Relaxed crystal structures

K3GaAs2 (Ibam), relaxed in HSEsol:
{"group": "Ibam", "cell": {"a": 7.89, "b": 13.995, "c": 6.706}, "sites": [["K", "4a", 0, 0, 0.25], ["K", "8j", 0.1924, 0.3203, 0], ["Ga", "4b", 0.5, 0, 0.25], ["As", "8j", 0.1807, 0.5895, 0]]}

K2NaGaAs2 (Ibam), relaxed in HSEsol:
{"group": "Ibam", "cell": {"a": 6.695, "b": 14.715, "c": 6.527}, "sites": [["Na", "4a", 0, 0, 0.25], ["K", "8j", 0.2556, 0.3271, 0], ["Ga", "4b", 0.5, 0, 0.25], ["As", "8j", 0.201, 0.5942, 0]]}

K2NaInAs2 (Ibam), relaxed in HSEsol:
{"group": "Ibam", "cell": {"a": 6.727, "b": 15.162, "c": 6.737}, "sites": [["Na", "4a", 0, 0, 0.25], ["K", "8j", 0.26, 0.325, 0], ["In", "4b", 0.5, 0, 0.25], ["As", "8j", 0.2162, 0.6007, 0]]}

K2NaInAs2 (Ibam), relaxed in HSE06:
{"group": "Ibam", "cell": {"a": 6.791, "b": 15.33, "c": 6.813}, "sites": [["Na", "4a", 0, 0, 0.25], ["K", "8j", 0.2602, 0.325, 0], ["In", "4b", 0.5, 0, 0.25], ["As", "8j", 0.216, 0.6003, 0]]}

K2LiInAs2 (Ibam), relaxed in HSEsol:
{"group": "Ibam", "cell": {"a": 6.355, "b": 15.248, "c": 6.529}, "sites": [["Li", "4a", 0, 0, 0.25], ["K", "8j", 0.2644, 0.3266, 0], ["In", "4b", 0.5, 0, 0.25], ["As", "8j", 0.2399, 0.5978, 0]]}

K2MgCdAs2 (Ibam), relaxed in HSEsol:
{"group": "Ibam", "cell": {"a": 6.36, "b": 15.622, "c": 6.388}, "sites": [["Mg", "4a", 0, 0, 0.25], ["K", "8j", 0.2389, 0.3234, 0], ["Cd", "4b", 0.5, 0, 0.25], ["As", "8j", 0.259, 0.5994, 0]]}

K2CaCdAs2 (Ibam), relaxed in HSEsol:
{"group": "Ibam", "cell": {"a": 6.753, "b": 15.344, "c": 6.842}, "sites": [["Ca", "4a", 0, 0, 0.25], ["K", "8j", 0.2179, 0.3187, 0], ["Cd", "4b", 0.5, 0, 0.25], ["As", "8j", 0.2362, 0.5988, 0]]}

K2NaScAs2 (Ibam), relaxed in HSEsol:
{"group": "Ibam", "cell": {"a": 6.839, "b": 14.976, "c": 6.731}, "sites": [["Na", "4a", 0, 0, 0.25], ["K", "8j", 0.2789, 0.3197, 0], ["Sc", "4b", 0.5, 0, 0.25], ["As", "8j", 0.2121, 0.5967, 0]]}

K2LiScAs2 (Ibam), relaxed in HSEsol:
{"group": "Ibam", "cell": {"a": 6.531, "b": 14.807, "c": 6.602}, "sites": [["Li", "4a", 0, 0, 0.25], ["K", "8j", 0.2872, 0.322, 0], ["Sc", "4b", 0.5, 0, 0.25], ["As", "8j", 0.2351, 0.5921, 0]]}

K2NaTlAs2 (Ibam), relaxed in HSEsol:
{"group": "Ibam", "cell": {"a": 6.701, "b": 15.291, "c": 6.862}, "sites": [["Na", "4a", 0, 0, 0.25], ["K", "8j", 0.2552, 0.3259, 0], ["Tl", "4b", 0.5, 0, 0.25], ["As", "8j", 0.222, 0.6032, 0]]}

K2HgSnAs2 (Ibam), relaxed in HSEsol:
{"group": "Ibam", "cell": {"a": 7.105, "b": 14.26, "c": 7.16}, "sites": [["Hg", "4a", 0, 0, 0.25], ["K", "8j", 0.2775, 0.3293, 0], ["Sn", "4b", 0.5, 0, 0.25], ["As", "8j", 0.241, 0.5906, 0]]}

K2MgHgAs2 (Ibam), relaxed in HSEsol:
{"group": "Ibam", "cell": {"a": 6.296, "b": 15.725, "c": 6.408}, "sites": [["Mg", "4a", 0, 0, 0.25], ["K", "8j", 0.2319, 0.3247, 0], ["Hg", "4b", 0.5, 0, 0.25], ["As", "8j", 0.263, 0.6011, 0]]}
